Relaxed surfaces of HfFeCo (Imma)

Miller indices refer to the conventional cell with roughly a = 4.9 Å, b = 4.9 Å, c = 6.9 Å. A slab's termination, or an adsorbate's site, needn't be the most stable one. Unless it was free, the lattice is the bulk crystal's, which may come from another functional.

A (101) slab (6 Co, 6 Fe and 6 Hf atoms, net moment 18.6 μB), relaxed in r2SCAN with the first 6 atoms held:
18
Lattice="4.8743 0 0 -2.4371 4.2568 0 0 0 25.6887" pbc="T T F"
Co 3.656 1.876 11.569
Fe 0 4.005 11.569
Fe 2.437 4.005 11.569
Hf 1.219 1.803 13.087
Co 3.656 0.373 13.603
Hf -1.219 3.201 14.12
Fe -0.002 2.731 7.573
Fe 2.439 2.731 7.573
Co 1.219 0.7 7.693
Hf 3.656 0.557 8.907
Co -1.219 3.341 9.553
Hf 1.219 1.942 10.059
Fe -0.006 1.014 15.643
Fe 2.443 1.014 15.643
Co 1.219 3.147 15.65
Hf -1.219 3.092 17.105
Co 1.219 1.607 17.672
Hf 3.656 0.24 18.093

A (101) slab (12 Co, 12 Fe and 12 Hf atoms, net moment 37.5 μB), relaxed in r2SCAN with the first 16 atoms held:
36
Lattice="4.9051 0 0 -0.0615 8.4601 0 0 0 27.2067" pbc="T T F"
Hf 3.381 2.277 11.569
Hf 0.897 6.507 11.569
Co 0.929 0.872 12.085
Co 3.351 5.102 12.085
Hf 0.9 3.697 12.602
Hf 3.322 7.927 12.602
Fe 2.078 1.619 14.12
Co 4.53 1.619 14.12
Fe 3.289 3.734 14.12
Co 2.047 5.849 14.12
Fe 4.5 5.849 14.12
Fe 0.805 7.964 14.12
Hf 0.772 3.77 15.638
Hf 3.194 8.001 15.638
Co 3.226 2.366 16.154
Co 0.743 6.596 16.154
Hf 1.123 0.742 7.685
Co 1.112 3.393 8.085
Co 3.57 7.991 8.063
Hf 0.862 6.234 8.529
Hf 3.565 2.404 8.553
Co 2.203 0.123 10.026
Fe 3.37 6.474 10.037
Fe 4.667 0.125 10.057
Fe 1.004 2.23 10.087
Fe 2.208 4.366 10.061
Co 4.659 4.374 10.057
Hf 0.771 0.969 16.597
Hf 3.182 5.207 16.885
Co 1.786 3.027 18.138
Fe 4.331 3.062 18.141
Fe 1.93 7.393 18.127
Fe 3.165 0.986 18.169
Fe 0.699 5.232 18.18
Co 4.396 7.456 18.157
Hf 0.716 0.999 19.512

A (110) slab (12 Co, 12 Fe and 12 Hf atoms, net moment 38.3 μB), relaxed in r2SCAN:
36
Lattice="6.8477 0 0 0 7.025 0 0 0 25.5302" pbc="T T F"
Hf 6.025 6.115 7.714
Fe 6.816 3.503 8.411
Fe 3.487 6.883 8.394
Co 5.337 1.664 8.543
Co 1.626 5.423 8.512
Hf 4.094 4.111 9.092
Hf 0.982 0.933 9.25
Co 1.722 3.422 10.128
Fe 6.804 5.161 10.142
Co 5.112 6.876 10.135
Fe 3.45 1.635 10.165
Hf 5.969 2.525 11.004
Hf 2.584 5.993 10.978
Co 1.704 1.605 11.889
Fe 3.403 3.36 11.888
Co 5.107 5.12 11.87
Fe 6.845 6.883 11.892
Hf 4.264 0.7 12.772
Hf 0.84 4.243 12.758
Fe 6.827 1.582 13.642
Co 5.128 3.338 13.641
Fe 3.421 5.085 13.639
Co 1.683 6.847 13.66
Hf 2.545 2.417 14.526
Hf 6.007 5.974 14.552
Co 5.146 1.52 15.402
Fe 0.026 3.308 15.365
Co 1.688 5.091 15.396
Fe 3.38 6.807 15.388
Hf 4.406 4.01 16.28
Hf 0.671 0.832 16.438
Co 1.914 3.278 16.988
Co 5.05 6.545 17.018
Fe 3.392 1.44 17.119
Fe 0.063 5.084 17.136
Hf 2.601 5.853 17.816

A (211) slab (20 Co, 20 Fe and 20 Hf atoms, net moment 63.4 μB), relaxed in r2SCAN:
60
Lattice="4.9051 0 0 -0.1892 16.1356 0 0 0 25.6669" pbc="T T F"
Fe 2.286 2.207 7.611
Hf 4.74 5.899 8.326
Hf 2.084 14.11 8.306
Co 2.392 4.33 8.588
Fe 1.027 8.471 8.637
Co 4.672 12.507 8.623
Co 1.231 0.417 8.703
Fe 3.62 0.407 8.664
Hf 4.744 2.911 8.814
Co 3.587 8.417 8.765
Hf 2.171 11.094 8.841
Fe 2.258 6.585 9.611
Fe 4.579 14.715 9.644
Hf 4.59 10.31 10.431
Hf 2.264 2.243 10.468
Co 0.991 4.796 10.666
Fe 3.467 4.789 10.688
Co 2.178 8.832 10.678
Fe 0.906 12.883 10.672
Co 3.337 12.862 10.655
Co 4.717 0.763 10.766
Hf 4.693 7.335 10.973
Hf 2.112 15.425 11.017
Fe 2.121 11.05 11.729
Fe 4.673 2.976 11.764
Hf 2.207 6.626 12.576
Hf 4.537 14.703 12.59
Co 4.624 5.178 12.833
Co 0.904 9.201 12.778
Fe 3.356 9.209 12.808
Co 2.077 13.245 12.833
Fe 0.986 1.146 12.859
Co 3.438 1.154 12.889
Hf 2.135 3.729 13.091
Hf 4.521 11.788 13.077
Fe 4.574 7.379 13.903
Fe 2.032 15.441 13.937
Hf 2.041 11.066 14.649
Hf 4.555 3.02 14.694
Co 4.53 9.592 14.901
Co 2.164 1.523 14.989
Fe 0.875 5.566 14.979
Co 3.352 5.559 15.001
Co 0.816 13.629 15.012
Fe 3.247 13.608 14.995
Hf 4.658 0.045 15.236
Hf 2.078 8.112 15.199
Fe 4.479 11.775 16.023
Fe 2.085 3.77 16.056
Hf 1.982 15.397 16.826
Co 0.755 1.938 16.902
Hf 4.503 7.445 16.853
Fe 3.315 1.884 17.03
Fe 0.722 9.949 17.003
Co 3.111 9.938 16.964
Co 4.386 13.983 17.044
Co 1.95 6.025 17.079
Hf 4.507 4.457 17.341
Hf 2.069 12.38 17.361
Fe 2.056 8.148 18.056

A (103) slab (20 Co, 20 Fe and 20 Hf atoms, net moment 63.4 μB), relaxed in r2SCAN:
60
Lattice="4.8743 0 0 0 16.6497 0 0 0 25.4029" pbc="T T F"
Co 3.656 3.115 7.825
Hf 3.656 7.729 8.321
Hf 1.219 16.065 8.289
Co 3.656 0.923 8.532
Fe 2.441 5.128 8.623
Fe 4.871 5.128 8.623
Co 1.219 9.376 8.62
Fe 0.009 13.437 8.633
Fe 2.428 13.437 8.633
Hf 1.219 2.474 8.732
Hf 3.656 10.767 8.775
Co 1.219 6.992 9.527
Co 3.656 15.321 9.51
Hf 3.656 3.178 10.381
Hf 1.219 11.49 10.378
Fe 0.018 0.5 10.609
Fe 2.419 0.5 10.609
Co 1.219 4.697 10.646
Fe 2.449 8.836 10.596
Fe 4.863 8.836 10.596
Co 3.656 13.004 10.608
Hf 3.656 6.195 10.909
Hf 1.219 14.509 10.874
Co 1.219 2.362 11.625
Co 3.656 10.694 11.619
Hf 1.219 6.899 12.477
Hf 3.656 15.218 12.469
Co 1.219 0.062 12.701
Fe 0 4.219 12.713
Fe 2.437 4.219 12.713
Co 3.656 8.387 12.701
Fe 0 12.555 12.69
Fe 2.437 12.555 12.69
Hf 3.656 1.556 12.934
Hf 1.219 9.875 12.926
Co 3.656 6.08 13.784
Co 1.219 14.411 13.778
Hf 1.219 2.265 14.529
Hf 3.656 10.579 14.494
Co 3.656 3.769 14.795
Fe 2.449 7.938 14.807
Fe 4.863 7.938 14.807
Co 1.219 12.076 14.757
Fe 0.018 16.274 14.794
Fe 2.419 16.274 14.794
Hf 1.219 5.284 15.024
Hf 3.656 13.596 15.021
Co 3.656 1.453 15.893
Co 1.219 9.781 15.876
Hf 3.656 6.007 16.628
Hf 1.219 14.3 16.671
Fe 0.009 3.337 16.769
Fe 2.428 3.337 16.769
Co 1.219 7.398 16.782
Fe 2.441 11.646 16.78
Fe 4.871 11.646 16.78
Co 3.656 15.85 16.871
Hf 1.219 0.709 17.114
Hf 3.656 9.045 17.082
Co 3.656 13.659 17.577

A (112) slab (10 Co, 10 Fe and 10 Hf atoms, net moment 30 μB), relaxed in r2SCAN with the first 12 atoms held:
30
Lattice="4.9051 0 0 -0.1868 7.0225 0 0 0 26.0388" pbc="T T F"
Hf 1.087 1.005 11.186
Co 2.234 3.638 11.176
Fe 4.686 3.638 11.176
Hf 3.381 6.272 11.167
Fe 3.475 1.915 12.402
Co 0.929 5.426 12.402
Fe 2.265 0.191 13.627
Co 4.717 0.191 13.627
Hf 0.959 2.824 13.618
Hf 3.383 4.58 13.637
Co 3.413 1.978 14.853
Fe 0.867 5.489 14.853
Fe 3.679 1.821 7.618
Co 1.123 5.106 7.695
Fe 2.376 0.072 8.734
Hf 1.114 2.668 8.721
Hf 3.54 4.561 8.66
Co 4.843 0.074 8.764
Co 3.52 1.887 9.92
Fe 1.013 5.358 9.946
Hf 3.28 6.412 16.039
Hf 0.987 1.126 16.055
Fe 4.568 3.741 16.11
Co 2.116 3.771 16.109
Fe 3.346 2.096 17.39
Co 0.859 5.456 17.421
Co 4.673 0.283 18.321
Fe 2.195 0.228 18.396
Hf 3.345 4.733 18.449
Hf 0.878 2.777 18.491

A (013) slab (20 Co, 20 Fe and 20 Hf atoms, net moment 63.2 μB), relaxed in r2SCAN:
60
Lattice="8.4604 0 0 -3.0249 9.6548 0 0 0 25.3357" pbc="T T F"
Fe 3.858 9.17 7.626
Hf -0.014 7.927 8.302
Hf 1.305 3.035 8.355
Fe 0.627 0.206 8.543
Co 4.895 0.212 8.635
Fe -0.845 5.027 8.563
Hf 6.831 2.132 8.688
Co 4.054 2.683 8.689
Hf 5.431 7.05 8.716
Co 2.681 7.487 8.691
Co 3.501 4.956 8.759
Fe 2.772 0.848 9.547
Fe 1.315 5.708 9.537
Hf 5.591 4.426 10.304
Hf 4.063 9.234 10.371
Co 0.67 1.555 10.548
Co -0.05 3.945 10.533
Co -0.797 6.386 10.526
Fe 4.904 1.548 10.643
Fe 3.425 6.365 10.648
Co -1.571 8.766 10.56
Hf 2.777 3.525 10.896
Hf 1.261 8.34 10.934
Fe 7.032 2.214 11.58
Fe 5.548 7.037 11.591
Hf 2.83 0.891 12.406
Hf 1.331 5.712 12.435
Co 5.671 0.452 12.668
Fe 0.671 2.872 12.668
Co 4.905 2.873 12.652
Co 4.159 5.279 12.668
Fe -0.813 7.686 12.668
Co 3.413 7.685 12.684
Hf 0.053 0.012 12.93
Hf -1.474 4.846 12.9
Fe 2.769 3.521 13.745
Fe 1.286 8.344 13.756
Hf 7.057 2.217 14.402
Hf 5.541 7.033 14.44
Fe 4.893 4.193 14.688
Fe 3.414 9.01 14.693
Co 1.429 1.792 14.776
Co 0.655 4.172 14.81
Co -0.093 6.613 14.803
Co -0.813 9.002 14.788
Hf 4.254 1.324 14.965
Hf 2.726 6.132 15.031
Fe 0.111 0.055 15.788
Fe -1.458 4.85 15.798
Co 5.637 3.071 16.645
Hf 2.886 3.508 16.62
Co 4.817 5.602 16.576
Co 4.263 7.875 16.647
Hf 1.487 8.426 16.647
Co 6.448 0.691 16.701
Fe 2.255 0.697 16.792
Fe 0.702 5.53 16.773
Hf -0.128 2.631 17.033
Hf -1.448 7.523 16.981
Fe 4.46 1.388 17.709

A (301) slab (28 Co, 28 Fe and 28 Hf atoms, net moment 87.6 μB), relaxed in r2SCAN:
84
Lattice="4.8743 0 0 0 21.1567 0 0 0 26.4615" pbc="T T F"
Co 3.656 5.157 7.715
Hf 1.219 11.168 7.893
Hf 3.656 0.605 7.955
Fe 2.453 3.188 8.431
Fe 4.858 3.188 8.431
Co 1.219 8.442 8.491
Fe 0.003 13.759 8.454
Fe 2.434 13.759 8.454
Co 3.656 19.044 8.518
Hf 1.219 5.7 8.898
Hf 3.656 16.344 8.932
Co 1.219 1.296 9.145
Co 3.656 11.823 9.08
Hf 3.656 7.508 9.262
Hf 1.219 18.218 9.267
Co 1.219 15.343 9.83
Co 3.656 4.659 9.996
Fe 2.445 9.925 9.99
Fe 4.866 9.925 9.99
Fe 0.01 20.55 10.051
Fe 2.427 20.55 10.051
Hf 1.219 12.414 10.578
Hf 3.656 1.84 10.654
Co 1.219 7.958 10.792
Co 3.656 18.579 10.822
Hf 3.656 14.129 10.938
Hf 1.219 3.527 11.021
Fe 0.002 16.624 11.539
Fe 2.435 16.624 11.539
Fe 2.438 6.026 11.581
Fe 4.873 6.026 11.581
Co 3.656 11.308 11.586
Co 1.219 0.762 11.665
Hf 3.656 8.502 12.166
Hf 1.219 19.102 12.201
Co 1.219 14.675 12.344
Co 3.656 4.075 12.426
Hf 1.219 10.178 12.634
Hf 3.656 20.768 12.703
Co 1.219 7.404 13.231
Fe 0 12.697 13.179
Fe 2.437 12.697 13.179
Co 3.656 17.982 13.231
Fe 0 2.111 13.282
Fe 2.437 2.111 13.282
Hf 1.219 4.631 13.828
Hf 3.656 15.197 13.759
Co 3.656 10.733 14.035
Co 1.219 0.133 14.118
Hf 3.656 6.306 14.295
Hf 1.219 16.862 14.26
Co 1.219 14.047 14.796
Co 3.656 3.5 14.876
Fe 2.438 8.782 14.88
Fe 4.873 8.782 14.88
Fe 0.002 19.34 14.922
Fe 2.435 19.34 14.922
Hf 1.219 11.282 15.44
Hf 3.656 0.679 15.523
Co 3.656 17.386 15.639
Co 1.219 6.85 15.669
Hf 3.656 12.968 15.807
Hf 1.219 2.394 15.883
Fe 0.01 15.415 16.41
Fe 2.427 15.415 16.41
Fe 2.445 4.884 16.472
Fe 4.866 4.884 16.472
Co 3.656 10.149 16.466
Co 1.219 20.622 16.632
Hf 3.656 7.3 17.199
Hf 1.219 17.747 17.194
Co 1.219 13.512 17.316
Co 3.656 2.985 17.381
Hf 3.656 19.62 17.53
Hf 1.219 9.109 17.564
Co 3.656 16.921 17.943
Fe 0.003 1.05 18.007
Fe 2.434 1.05 18.007
Co 1.219 6.366 17.97
Fe 2.453 11.621 18.031
Fe 4.858 11.621 18.031
Hf 3.656 14.203 18.506
Hf 1.219 3.64 18.568
Co 3.656 9.651 18.746

A (100) slab (10 Co, 10 Fe and 10 Hf atoms, net moment 32 μB), relaxed in r2SCAN with the first 12 atoms held:
30
Lattice="4.8743 0 0 0 6.8477 0 0 0 26.3823" pbc="T T F"
Fe 0 0 11.294
Fe 2.437 0 11.294
Hf 3.656 2.555 11.294
Hf 1.219 4.293 11.294
Co 1.219 1.712 12.559
Co 3.656 5.136 12.559
Hf 3.656 0.869 13.824
Fe 0 3.424 13.824
Fe 2.437 3.424 13.824
Hf 1.219 5.978 13.824
Co 1.219 1.712 15.088
Co 3.656 5.136 15.088
Co 1.219 1.665 7.707
Co 3.656 5.183 7.707
Hf 3.656 0.894 8.742
Hf 1.219 5.954 8.742
Fe 0 3.424 8.801
Fe 2.437 3.424 8.801
Co 1.219 1.7 10.05
Co 3.656 5.148 10.05
Fe 0 0 16.346
Fe 2.437 0 16.346
Hf 3.656 2.564 16.312
Hf 1.219 4.284 16.312
Co 1.219 1.643 17.695
Co 3.656 5.205 17.695
Fe 0 3.424 18.682
Fe 2.437 3.424 18.682
Hf 3.656 0.942 18.768
Hf 1.219 5.906 18.768
